Relaxed structures: Fm-3m Pt(111) on P-3m1 ZrSe2(0001)

13 cells of Pt(111) on 7 of ZrSe2(0001), with [4-1-3] along [5-4-10]; the film is strained by +0.1% and +0.1% in the plane and +0.1% along its normal. The learned potential PET-MAD placed the film on the substrate, for up to three pairs of terminations. DFT then relaxed up to 6 Å on each side of the interface, with the rest of the substrate held and the rest of the film rigid, and the same atoms of each slab alone.

The interface (Pt78Se56Zr28), relaxed in r2SCAN+rVV10:
162
Lattice="-1.898 9.862 0 -7.5918 -6.5747 0 0 0 50.4" pbc="T T F"
Se -7.59 -2.192 7.519
Se -3.795 -2.192 7.519
Se -5.692 1.095 7.519
Se -1.897 1.095 7.519
Se -7.59 4.383 7.519
Se -3.795 4.383 7.519
Se -1.897 7.67 7.519
Zr -5.699 -3.296 9.081
Zr -7.597 -0.009 9.081
Zr -3.801 -0.009 9.081
Zr -5.699 3.279 9.081
Zr -1.903 3.279 9.081
Zr -3.801 6.566 9.081
Zr -1.903 9.853 9.081
Se -7.593 -4.382 10.638
Se -5.695 -1.094 10.638
Se -1.899 -1.095 10.638
Se -7.593 2.193 10.638
Se -3.797 2.193 10.638
Se -5.695 5.48 10.638
Se -1.899 5.48 10.638
Se -7.592 -2.192 13.657
Se -3.796 -2.192 13.657
Se -5.694 1.096 13.657
Se -1.898 1.096 13.657
Se -7.592 4.383 13.657
Se -3.796 4.383 13.657
Se -1.898 7.67 13.657
Zr -5.694 -3.287 15.225
Zr -7.592 0 15.225
Zr -3.796 0 15.225
Zr 0 0 15.225
Zr -5.694 3.287 15.225
Zr -1.898 3.287 15.225
Zr -3.796 6.575 15.225
Se -7.592 -4.383 16.792
Se -5.694 -1.096 16.792
Se -1.898 -1.096 16.792
Se -7.592 2.192 16.792
Se -3.796 2.192 16.792
Se -5.694 5.479 16.792
Se -1.898 5.479 16.792
Se -7.592 -2.192 19.849
Se -3.796 -2.192 19.849
Se -5.694 1.096 19.849
Se -1.898 1.096 19.849
Se -7.592 4.383 19.849
Se -3.796 4.383 19.849
Se -1.898 7.67 19.849
Zr -5.694 -3.287 21.417
Zr -7.592 0 21.417
Zr -3.796 0 21.417
Zr 0 0 21.417
Zr -5.694 3.287 21.417
Zr -1.898 3.287 21.417
Zr -3.796 6.575 21.417
Se -7.592 -4.383 22.985
Se -5.694 -1.096 22.985
Se -1.898 -1.096 22.985
Se -7.592 2.192 22.985
Se -3.796 2.192 22.985
Se -5.694 5.479 22.985
Se -1.898 5.479 22.985
Se -5.726 1.062 25.917
Se -1.817 1.053 25.918
Se -3.771 4.439 25.919
Se -1.874 7.663 26.029
Se -3.825 -2.293 26.053
Se -7.46 -2.197 26.053
Se -7.623 4.47 26.054
Zr -3.768 -0.008 27.373
Zr -5.673 3.285 27.378
Zr -1.87 3.279 27.375
Zr -7.586 0.001 27.59
Zr -9.446 3.255 27.597
Zr -3.754 6.592 27.586
Zr -5.671 -3.287 27.786
Se -3.768 2.182 28.971
Se -7.726 -4.417 29.15
Se -5.609 -0.951 29.148
Se -1.957 -1.043 29.122
Se -7.465 2.222 29.127
Se -1.883 5.367 29.123
Se -5.563 5.349 29.152
Pt -3.757 2.161 31.404
Pt -2.548 -0.392 31.488
Pt -5.356 -0.17 31.506
Pt -0.929 1.937 31.508
Pt -6.568 2.398 31.494
Pt -2.148 4.483 31.479
Pt -4.972 4.718 31.509
Pt -8.13 0.135 31.646
Pt -5.797 -4.909 31.692
Pt -4.196 -2.65 31.692
Pt -6.954 -2.392 31.684
Pt -9.29 2.674 31.653
Pt -3.315 6.979 31.654
Pt -3.884 0.605 33.73
Pt -2.31 2.893 33.728
Pt -5.069 3.114 33.737
Pt -1.126 0.375 33.847
Pt -7.124 -3.965 33.934
Pt -2.727 -1.892 33.904
Pt -5.513 -1.67 33.934
Pt -8.315 -1.436 33.901
Pt -6.654 0.828 33.851
Pt -7.818 3.347 33.914
Pt -3.488 5.399 33.852
Pt -6.228 5.653 33.94
Pt -1.859 7.677 33.929
Pt -5.203 1.555 36.048
Pt -7.258 -5.543 36.129
Pt -4.05 -0.939 36.105
Pt -6.838 -0.727 36.13
Pt -2.453 1.315 36.051
Pt -7.979 1.79 36.121
Pt -0.869 3.554 36.108
Pt -3.62 3.811 36.054
Pt -6.358 4.06 36.108
Pt -2.026 6.088 36.121
Pt -4.774 6.367 36.131
Pt -3.179 8.655 36.121
Pt -5.657 -3.256 36.153
Pt -5.805 -4.828 38.346
Pt -4.199 -2.552 38.346
Pt -6.973 -2.299 38.346
Pt -2.593 -0.276 38.346
Pt -5.367 -0.023 38.346
Pt -8.141 0.229 38.346
Pt -0.987 2 38.346
Pt -3.761 2.252 38.346
Pt -6.535 2.505 38.346
Pt -9.309 2.758 38.346
Pt -2.155 4.528 38.346
Pt -4.929 4.781 38.346
Pt -3.323 7.057 38.346
Pt -7.119 -3.899 40.595
Pt -2.739 -1.876 40.595
Pt -5.513 -1.623 40.595
Pt -8.287 -1.37 40.595
Pt -1.133 0.4 40.595
Pt -3.907 0.653 40.595
Pt -6.681 0.905 40.595
Pt -2.301 2.928 40.595
Pt -5.075 3.181 40.595
Pt -7.849 3.434 40.595
Pt -3.469 5.457 40.595
Pt -6.243 5.71 40.595
Pt -1.863 7.733 40.595
Pt -7.268 -5.497 42.883
Pt -5.662 -3.221 42.883
Pt -4.056 -0.945 42.883
Pt -6.83 -0.692 42.883
Pt -2.45 1.33 42.883
Pt -5.224 1.583 42.883
Pt -7.998 1.836 42.883
Pt -0.844 3.606 42.883
Pt -3.618 3.859 42.883
Pt -6.392 4.112 42.883
Pt -2.012 6.135 42.883
Pt -4.786 6.388 42.883
Pt -3.18 8.664 42.883

The strained slab of Fm-3m Pt(111) alone (Pt78), relaxed in r2SCAN+rVV10:
78
Lattice="-1.898 9.862 0 -7.5918 -6.5747 0 0 0 25.6" pbc="T T F"
Pt -5.792 -4.885 7.14
Pt -4.186 -2.609 7.14
Pt -6.96 -2.357 7.14
Pt -2.58 -0.334 7.14
Pt -5.354 -0.081 7.14
Pt -8.128 0.172 7.14
Pt -0.974 1.942 7.14
Pt -3.748 2.195 7.14
Pt -6.522 2.448 7.14
Pt -9.296 2.701 7.14
Pt -2.142 4.471 7.14
Pt -4.916 4.724 7.14
Pt -3.31 7 7.14
Pt -7.107 -3.963 9.428
Pt -2.727 -1.94 9.428
Pt -5.501 -1.687 9.428
Pt -8.275 -1.434 9.428
Pt -1.121 0.336 9.428
Pt -3.895 0.589 9.428
Pt -6.669 0.842 9.428
Pt -2.289 2.865 9.428
Pt -5.063 3.118 9.428
Pt -7.837 3.371 9.428
Pt -3.457 5.394 9.428
Pt -6.231 5.646 9.428
Pt -1.851 7.669 9.428
Pt -7.254 -5.566 11.676
Pt -5.648 -3.29 11.676
Pt -4.042 -1.014 11.676
Pt -6.816 -0.761 11.676
Pt -2.436 1.262 11.676
Pt -5.21 1.514 11.676
Pt -7.984 1.767 11.676
Pt -0.83 3.538 11.676
Pt -3.604 3.79 11.676
Pt -6.378 4.043 11.676
Pt -1.998 6.066 11.676
Pt -4.772 6.319 11.676
Pt -3.166 8.595 11.676
Pt -5.791 -4.892 13.923
Pt -4.185 -2.616 13.923
Pt -6.959 -2.363 13.923
Pt -2.579 -0.34 13.923
Pt -5.353 -0.087 13.923
Pt -8.127 0.165 13.923
Pt -0.973 1.936 13.923
Pt -3.747 2.189 13.923
Pt -6.521 2.441 13.923
Pt -9.295 2.694 13.923
Pt -2.141 4.464 13.923
Pt -4.915 4.717 13.923
Pt -3.309 6.993 13.923
Pt -7.105 -3.963 16.172
Pt -2.725 -1.94 16.172
Pt -5.499 -1.687 16.172
Pt -8.273 -1.434 16.172
Pt -1.119 0.336 16.172
Pt -3.893 0.589 16.172
Pt -6.667 0.842 16.172
Pt -2.287 2.865 16.172
Pt -5.061 3.117 16.172
Pt -7.835 3.37 16.172
Pt -3.455 5.393 16.172
Pt -6.229 5.646 16.172
Pt -1.849 7.669 16.172
Pt -7.254 -5.561 18.46
Pt -5.648 -3.285 18.46
Pt -4.042 -1.009 18.46
Pt -6.816 -0.756 18.46
Pt -2.436 1.267 18.46
Pt -5.21 1.519 18.46
Pt -7.984 1.772 18.46
Pt -0.83 3.542 18.46
Pt -3.604 3.795 18.46
Pt -6.378 4.048 18.46
Pt -1.998 6.071 18.46
Pt -4.772 6.324 18.46
Pt -3.166 8.6 18.46
